Relaxed structures: P63/mmc V2AlC(0001) on I4/mmm Ba2SnO4(001)

12 cells of V2AlC(0001) on 5 of Ba2SnO4(001), with [11-20] along [1-10]; the film is strained by +1.8% and −2.1% in the plane and +0.1% along its normal. The learned potential PET-MAD placed the film on the substrate, for up to three pairs of terminations. DFT then relaxed up to 6 Å on each side of the interface, with the rest of the substrate held and the rest of the film rigid, and the same atoms of each slab alone.

The interface (24 Al, 30 Ba, 24 C, 60 O, 15 Sn and 48 V atoms), relaxed in r2SCAN+rVV10:
201
Lattice="4.1438 4.1438 0 -12.4314 8.2876 0 0 0 44.8" pbc="T T F"
O -0.004 0.004 6.645
O -4.148 4.147 6.645
O -0.004 4.147 6.645
O -8.292 8.291 6.645
O -4.148 8.291 6.645
Ba -2.071 2.072 6.743
Ba 2.072 2.072 6.743
Ba -6.215 6.216 6.743
Ba -2.071 6.216 6.743
Ba -6.215 10.36 6.743
O -0.002 2.074 8.688
Sn -4.148 4.145 8.685
O -2.075 4.144 8.687
Sn -0.004 4.145 8.685
O 2.069 4.144 8.687
Sn 4.14 4.145 8.685
O -8.29 6.217 8.688
O -4.146 6.217 8.688
O -0.002 6.217 8.688
O -10.362 8.288 8.687
Sn -8.291 8.289 8.685
O -6.219 8.288 8.687
Sn -4.148 8.289 8.685
O -2.075 8.288 8.687
O -8.29 10.361 8.688
Ba -2.076 2.071 10.63
Ba 2.067 2.071 10.63
Ba -6.22 6.215 10.63
Ba -2.076 6.215 10.63
Ba -6.22 10.359 10.63
O -0.001 0.005 10.754
O -4.145 4.149 10.754
O -0.001 4.149 10.754
O -8.288 8.293 10.754
O -4.145 8.293 10.754
O -2.072 2.072 13.25
O 2.072 2.072 13.25
O -6.216 6.216 13.25
O -2.072 6.216 13.25
O -6.216 10.36 13.25
Ba 0 0 13.375
Ba -4.144 4.144 13.375
Ba 0 4.144 13.375
Ba -8.288 8.288 13.375
Ba -4.144 8.288 13.375
Sn -2.072 2.072 15.321
O 0 2.072 15.321
Sn 2.072 2.072 15.321
O -6.216 4.144 15.321
O -2.072 4.144 15.321
O 2.072 4.144 15.321
O -8.288 6.216 15.321
Sn -6.216 6.216 15.321
O -4.144 6.216 15.321
Sn -2.072 6.216 15.321
O 0 6.216 15.321
O -10.36 8.288 15.321
O -6.216 8.288 15.321
O -8.288 10.36 15.321
Sn -6.216 10.36 15.321
Ba 0 0 17.267
Ba -4.144 4.144 17.267
Ba 0 4.144 17.267
Ba -8.288 8.288 17.267
Ba -4.144 8.288 17.267
O -2.072 2.072 17.392
O 2.072 2.072 17.392
O -6.216 6.216 17.392
O -2.072 6.216 17.392
O -6.216 10.36 17.392
O -4.137 4.218 19.788
O -0.124 4.312 19.798
O -8.2 8.17 19.82
Ba -1.981 1.998 19.979
Ba -2.096 6.207 20.025
O -12.175 8.13 19.978
Ba -10.284 10.282 20.046
Ba -6.232 6.13 20.123
Ba -6.209 10.271 20.081
O -4.256 8.007 20.156
O 0.04 2.088 21.701
O 2.066 4.093 21.675
Sn -4.069 4.055 21.776
Sn 0.042 4.114 21.834
Sn -8.276 8.172 21.84
O -2.051 4.094 21.978
O -8.386 6.164 22.01
O -8.179 10.176 22.035
O 0.144 6.216 22.054
O -1.913 8.104 22.073
Sn -12.385 8.256 22.086
Sn -4.155 8.128 22.28
O -10.2 8.275 22.32
O -6.37 8.029 22.423
O -4.082 5.91 22.481
O 0.081 4.063 23.838
Ba -1.913 1.958 23.936
Ba 2.018 2.265 23.986
Ba -6.241 5.864 24.148
Ba -1.783 5.973 24.064
Ba -6.318 10.247 24.111
O -4.722 3.88 25.907
O -8.511 5.776 25.906
O 2.899 4.525 25.986
O -8.694 10.02 25.963
V -0.71 1.921 27.22
V -3.531 2.771 27.194
V 1.408 4.107 27.207
V -4.164 5.415 27.178
V -2.023 7.526 27.216
V -4.801 8.321 27.153
V -7.634 8.954 27.247
V -10.273 9.573 27.247
V -8.305 11.664 27.162
V -1.355 4.732 27.278
V -7.044 6.205 27.259
V -9.592 6.783 27.283
C 0.477 0.842 28.315
C 2.537 2.912 28.314
C -0.233 3.591 28.322
C -2.995 4.313 28.31
C -5.775 5.015 28.28
C 1.831 5.684 28.307
C -0.929 6.363 28.331
C -3.694 7.078 28.264
C -6.415 7.762 28.306
C -7.102 10.507 28.321
C -9.181 8.425 28.353
C -4.368 9.814 28.469
V 0.928 2.45 29.411
V -1.845 3.127 29.424
V 3.012 4.508 29.44
V 0.251 5.21 29.431
V -2.548 5.918 29.423
V -5.264 6.595 29.409
V -10.826 7.975 29.429
V -4.594 3.834 29.452
V -8.02 7.313 29.491
V -3.189 8.638 29.454
V -5.99 9.337 29.471
V -8.722 10.07 29.457
Al -0.657 1.968 31.605
Al -3.42 2.659 31.605
Al 1.414 4.04 31.605
Al -1.348 4.731 31.605
Al -4.111 5.421 31.605
Al -6.873 6.112 31.605
Al -9.636 6.803 31.605
Al -2.039 7.493 31.605
Al -4.801 8.184 31.605
Al -7.564 8.874 31.605
Al -10.326 9.565 31.605
Al -8.254 11.637 31.605
V 0.944 2.443 33.755
V -1.819 3.134 33.755
V -4.582 3.824 33.755
V 3.015 4.515 33.755
V 0.253 5.205 33.755
V -2.51 5.896 33.755
V -5.272 6.587 33.755
V -8.035 7.277 33.755
V -10.797 7.968 33.755
V -3.2 8.659 33.755
V -5.963 9.349 33.755
V -8.725 10.04 33.755
C 0.48 0.836 34.89
C -2.283 1.527 34.89
C 2.551 2.908 34.89
C -0.211 3.599 34.89
C -2.974 4.29 34.89
C -5.736 4.98 34.89
C -8.499 5.671 34.89
C -0.902 6.362 34.89
C -3.664 7.052 34.89
C -6.427 7.743 34.89
C -9.189 8.434 34.89
C -7.118 10.505 34.89
V -0.675 1.99 36.014
V -3.437 2.681 36.014
V 1.397 4.062 36.014
V -1.365 4.753 36.014
V -4.128 5.443 36.014
V -6.89 6.134 36.014
V -9.653 6.824 36.014
V -2.056 7.515 36.014
V -4.818 8.206 36.014
V -7.581 8.896 36.014
V -10.344 9.587 36.014
V -8.272 11.659 36.014
Al 0.932 2.46 38.219
Al -1.831 3.151 38.219
Al -4.593 3.841 38.219
Al 3.004 4.532 38.219
Al 0.241 5.223 38.219
Al -2.521 5.913 38.219
Al -5.284 6.604 38.219
Al -8.046 7.295 38.219
Al -10.809 7.985 38.219
Al -3.212 8.676 38.219
Al -5.974 9.366 38.219
Al -8.737 10.057 38.219

The strained slab of P63/mmc V2AlC(0001) alone (24 Al, 24 C and 48 V atoms), relaxed in r2SCAN+rVV10:
96
Lattice="4.1438 4.1438 0 -12.4314 8.2876 0 0 0 24" pbc="T T F"
V -0.589 1.735 6.507
V -3.351 2.425 6.507
V 1.483 3.807 6.507
V -1.279 4.497 6.507
V -4.042 5.188 6.507
V -6.804 5.879 6.507
V -9.567 6.569 6.507
V -1.97 7.26 6.507
V -4.732 7.95 6.507
V -7.495 8.641 6.507
V -10.258 9.332 6.507
V -8.186 11.404 6.507
C 0.573 0.572 7.555
C 2.645 2.644 7.555
C -0.118 3.334 7.555
C -2.88 4.025 7.555
C -5.643 4.716 7.555
C 1.954 5.406 7.555
C -0.808 6.097 7.555
C -3.571 6.788 7.555
C -6.334 7.478 7.555
C -9.096 8.169 7.555
C -4.262 9.55 7.555
C -7.024 10.241 7.555
V 1.039 2.176 8.709
V -1.723 2.867 8.709
V -4.486 3.557 8.709
V 3.111 4.248 8.709
V 0.349 4.939 8.709
V -2.414 5.629 8.709
V -5.176 6.32 8.709
V -7.939 7.01 8.709
V -10.701 7.701 8.709
V -3.104 8.392 8.709
V -5.867 9.082 8.709
V -8.629 9.773 8.709
Al -0.556 1.698 10.874
Al -3.319 2.389 10.874
Al 1.516 3.77 10.874
Al -1.247 4.46 10.874
Al -4.009 5.151 10.874
Al -6.772 5.842 10.874
Al -9.534 6.532 10.874
Al -1.937 7.223 10.874
Al -4.7 7.914 10.874
Al -7.462 8.604 10.874
Al -10.225 9.295 10.874
Al -8.153 11.367 10.874
V 1.045 2.173 13.024
V -1.717 2.863 13.024
V -4.48 3.554 13.024
V 3.117 4.245 13.024
V 0.354 4.935 13.024
V -2.408 5.626 13.024
V -5.171 6.316 13.024
V -7.933 7.007 13.024
V -10.696 7.698 13.024
V -3.099 8.388 13.024
V -5.861 9.079 13.024
V -8.624 9.77 13.024
C -0.11 3.329 14.159
C -2.872 4.019 14.159
C -5.635 4.71 14.159
C 1.962 5.401 14.159
C -0.8 6.091 14.159
C -3.563 6.782 14.159
C -6.325 7.473 14.159
C -9.088 8.163 14.159
C -11.851 8.854 14.159
C -4.253 9.544 14.159
C -7.016 10.235 14.159
C -9.779 10.926 14.159
V -0.573 1.72 15.283
V -3.336 2.41 15.283
V 1.499 3.792 15.283
V -1.264 4.482 15.283
V -4.026 5.173 15.283
V -6.789 5.864 15.283
V -9.551 6.554 15.283
V -1.954 7.245 15.283
V -4.717 7.936 15.283
V -7.479 8.626 15.283
V -10.242 9.317 15.283
V -8.17 11.389 15.283
Al 1.033 2.19 17.488
Al -1.729 2.881 17.488
Al -4.492 3.571 17.488
Al 3.105 4.262 17.488
Al 0.343 4.952 17.488
Al -2.42 5.643 17.488
Al -5.182 6.334 17.488
Al -7.945 7.024 17.488
Al -10.707 7.715 17.488
Al -3.111 8.406 17.488
Al -5.873 9.096 17.488
Al -8.636 9.787 17.488

The interface (24 Al, 30 Ba, 24 C, 60 O, 15 Sn and 48 V atoms), relaxed in r2SCAN+rVV10:
201
Lattice="4.1438 4.1438 0 -12.4314 8.2876 0 0 0 44.8" pbc="T T F"
O -0.004 0.004 6.582
O -4.148 4.147 6.582
O -0.004 4.147 6.582
O -8.292 8.291 6.582
O -4.148 8.291 6.582
Ba -2.071 2.072 6.68
Ba 2.072 2.072 6.68
Ba -6.215 6.216 6.68
Ba -2.071 6.216 6.68
Ba -6.215 10.36 6.68
O -0.002 2.074 8.624
Sn -4.148 4.145 8.622
O -2.075 4.144 8.624
Sn -0.004 4.145 8.622
O 2.069 4.144 8.624
Sn 4.14 4.145 8.622
O -8.29 6.217 8.624
O -4.146 6.217 8.624
O -0.002 6.217 8.624
O -10.362 8.288 8.624
Sn -8.291 8.289 8.622
O -6.219 8.288 8.624
Sn -4.148 8.289 8.622
O -2.075 8.288 8.624
O -8.29 10.361 8.624
Ba -2.076 2.071 10.566
Ba 2.067 2.071 10.566
Ba -6.22 6.215 10.566
Ba -2.076 6.215 10.566
Ba -6.22 10.359 10.566
O -0.001 0.005 10.69
O -4.145 4.149 10.69
O -0.001 4.149 10.69
O -8.288 8.293 10.69
O -4.145 8.293 10.69
O -2.072 2.072 13.187
O 2.072 2.072 13.187
O -6.216 6.216 13.187
O -2.072 6.216 13.187
O -6.216 10.36 13.187
Ba 0 0 13.312
Ba -4.144 4.144 13.312
Ba 0 4.144 13.312
Ba -8.288 8.288 13.312
Ba -4.144 8.288 13.312
Sn -2.072 2.072 15.258
O 0 2.072 15.258
Sn 2.072 2.072 15.258
O -6.216 4.144 15.258
O -2.072 4.144 15.258
O 2.072 4.144 15.258
O -8.288 6.216 15.258
Sn -6.216 6.216 15.258
O -4.144 6.216 15.258
Sn -2.072 6.216 15.258
O 0 6.216 15.258
O -10.36 8.288 15.258
O -6.216 8.288 15.258
O -8.288 10.36 15.258
Sn -6.216 10.36 15.258
Ba 0 0 17.204
Ba -4.144 4.144 17.204
Ba 0 4.144 17.204
Ba -8.288 8.288 17.204
Ba -4.144 8.288 17.204
O -2.072 2.072 17.329
O 2.072 2.072 17.329
O -6.216 6.216 17.329
O -2.072 6.216 17.329
O -6.216 10.36 17.329
O -0.005 0.014 19.755
O -4.133 4.134 19.784
O -4.149 8.298 19.79
O 0.13 4.016 19.877
Ba -6.205 6.206 19.95
O -8.398 8.395 19.866
Ba -2.093 2.095 19.952
Ba -2.077 6.223 19.95
Ba -6.185 10.331 19.954
Ba -10.355 10.359 19.951
O -6.212 4.142 21.836
O -2.049 4.123 21.799
O -8.299 6.23 21.812
O -4.14 6.213 21.833
O 0.023 6.195 21.798
Sn -12.427 8.289 21.753
O -6.229 8.3 21.806
Sn -4.135 4.137 21.85
Sn 0.017 4.129 21.931
Sn -8.293 8.294 21.918
Sn -4.146 8.291 21.86
O -10.428 8.295 22.031
O -8.291 10.432 22.021
O 0.016 1.996 22.066
O 2.153 4.133 22.061
Ba -2.084 6.23 23.849
Ba -2.162 2.163 23.923
O -4.106 4.109 23.858
O -0.039 4.191 23.918
Ba -6.197 6.199 23.854
O -8.261 8.274 23.906
O -4.166 8.305 23.869
Ba -6.148 10.287 23.934
Ba -10.314 10.343 23.994
O -8.205 12.252 25.055
Al -8.259 12.34 26.802
Al -0.669 2.681 27.38
Al -3.419 3.348 27.379
Al 1.394 4.748 27.381
Al -1.367 5.443 27.403
Al -4.12 6.107 27.398
Al -6.868 6.802 27.397
Al -9.576 7.484 27.409
Al -2.028 8.198 27.396
Al -4.814 8.891 27.365
Al -7.549 9.51 27.407
Al -10.329 10.256 27.421
V -1.127 1.061 29.472
V 0.928 3.149 29.516
V -1.828 3.832 29.527
V -4.587 4.52 29.525
V -7.349 5.211 29.53
V 0.243 5.905 29.528
V -2.515 6.592 29.541
V -5.277 7.283 29.531
V -8.031 7.964 29.533
V -10.817 8.653 29.466
V -5.956 10.033 29.54
V -8.72 10.751 29.465
C 0.471 1.532 30.613
C -2.283 2.215 30.631
C 2.545 3.605 30.612
C -0.223 4.299 30.649
C -9.208 9.141 30.605
C -7.128 11.204 30.62
C -2.984 4.987 30.658
C -5.745 5.678 30.656
C -8.507 6.37 30.661
C -0.91 7.061 30.658
C -3.675 7.752 30.657
C -6.437 8.44 30.661
V -10.357 10.289 31.748
V -8.287 12.362 31.748
V -0.685 2.683 31.764
V -3.445 3.377 31.779
V 1.393 4.76 31.764
V -1.376 5.452 31.785
V -4.141 6.144 31.784
V -6.904 6.836 31.784
V -9.676 7.54 31.762
V -2.069 8.217 31.784
V -4.832 8.908 31.787
V -7.609 9.608 31.762
Al -1.172 1.103 33.915
Al 0.9 3.175 33.915
Al -1.862 3.865 33.915
Al -4.625 4.556 33.915
Al -7.387 5.247 33.915
Al 0.21 5.937 33.915
Al -2.553 6.628 33.915
Al -5.315 7.319 33.915
Al -8.078 8.009 33.915
Al -10.841 8.7 33.915
Al -6.006 10.081 33.915
Al -8.769 10.772 33.915
V -0.697 2.701 36.07
V -3.459 3.392 36.07
V 1.375 4.773 36.07
V -1.387 5.464 36.07
V -4.15 6.155 36.07
V -6.912 6.845 36.07
V -9.675 7.536 36.07
V -2.078 8.226 36.07
V -4.841 8.917 36.07
V -7.603 9.608 36.07
V -10.366 10.298 36.07
V -8.294 12.37 36.07
C 0.457 1.547 37.207
C -2.306 2.237 37.207
C 2.529 3.619 37.207
C -0.234 4.309 37.207
C -2.997 5 37.207
C -5.759 5.69 37.207
C -8.521 6.381 37.207
C -0.925 7.072 37.207
C -3.687 7.762 37.207
C -6.45 8.453 37.207
C -9.212 9.144 37.207
C -7.14 11.216 37.207
V -1.152 1.08 38.273
V 0.92 3.152 38.273
V -1.843 3.843 38.273
V -4.605 4.533 38.273
V -7.368 5.224 38.273
V 0.229 5.915 38.273
V -2.533 6.605 38.273
V -5.296 7.296 38.273
V -8.058 7.986 38.273
V -10.821 8.677 38.273
V -5.986 10.058 38.273
V -8.749 10.749 38.273

The strained slab of P63/mmc V2AlC(0001) alone (24 Al, 24 C and 48 V atoms), relaxed in r2SCAN+rVV10:
96
Lattice="4.1438 4.1438 0 -12.4314 8.2876 0 0 0 24" pbc="T T F"
Al -0.642 2.643 6.581
Al -3.404 3.334 6.581
Al 1.43 4.715 6.581
Al -1.332 5.406 6.581
Al -4.095 6.097 6.581
Al -6.857 6.787 6.581
Al -9.62 7.478 6.581
Al -2.023 8.168 6.581
Al -4.785 8.859 6.581
Al -7.548 9.55 6.581
Al -10.31 10.24 6.581
Al -8.239 12.312 6.581
V -1.118 1.047 8.725
V 0.954 3.119 8.725
V -1.808 3.81 8.725
V -4.571 4.5 8.725
V -7.333 5.191 8.725
V 0.264 5.882 8.725
V -2.499 6.572 8.725
V -5.261 7.263 8.725
V -8.024 7.954 8.725
V -10.787 8.644 8.725
V -5.952 10.025 8.725
V -8.715 10.716 8.725
C 0.487 1.514 9.853
C -2.276 2.205 9.853
C 2.558 3.586 9.853
C -0.204 4.277 9.853
C -2.966 4.968 9.853
C -5.729 5.658 9.853
C -8.492 6.349 9.853
C -0.895 7.04 9.853
C -3.657 7.73 9.853
C -6.42 8.421 9.853
C -9.182 9.111 9.853
C -7.11 11.183 9.853
V -0.671 2.671 10.984
V -3.433 3.362 10.984
V 1.401 4.743 10.983
V -1.362 5.434 10.984
V -4.124 6.125 10.983
V -6.887 6.815 10.984
V -9.649 7.506 10.984
V -2.052 8.196 10.983
V -4.815 8.887 10.984
V -7.577 9.578 10.983
V -10.34 10.268 10.983
V -8.268 12.34 10.984
Al -1.154 1.082 13.126
Al 0.918 3.154 13.126
Al -1.845 3.844 13.126
Al -4.607 4.535 13.126
Al -7.37 5.225 13.126
Al 0.227 5.916 13.126
Al -2.535 6.607 13.126
Al -5.298 7.297 13.126
Al -8.06 7.988 13.126
Al -10.823 8.679 13.126
Al -5.988 10.06 13.126
Al -8.751 10.751 13.126
V -0.679 2.68 15.281
V -3.442 3.371 15.281
V 1.393 4.752 15.281
V -1.37 5.443 15.281
V -4.132 6.133 15.281
V -6.895 6.824 15.281
V -9.657 7.515 15.281
V -2.06 8.205 15.281
V -4.823 8.896 15.281
V -7.585 9.587 15.281
V -10.348 10.277 15.281
V -8.276 12.349 15.281
C 0.475 1.525 16.419
C -2.288 2.216 16.419
C 2.546 3.597 16.419
C -0.216 4.288 16.419
C -2.979 4.979 16.419
C -5.741 5.669 16.419
C -8.504 6.36 16.419
C -0.907 7.051 16.419
C -3.669 7.741 16.419
C -6.432 8.432 16.419
C -9.194 9.122 16.419
C -7.122 11.194 16.419
V -1.134 1.059 17.485
V 0.938 3.131 17.485
V -1.825 3.821 17.485
V -4.587 4.512 17.485
V -7.35 5.203 17.485
V 0.247 5.893 17.485
V -2.515 6.584 17.485
V -5.278 7.275 17.485
V -8.04 7.965 17.485
V -10.803 8.656 17.485
V -5.968 10.037 17.485
V -8.731 10.728 17.485
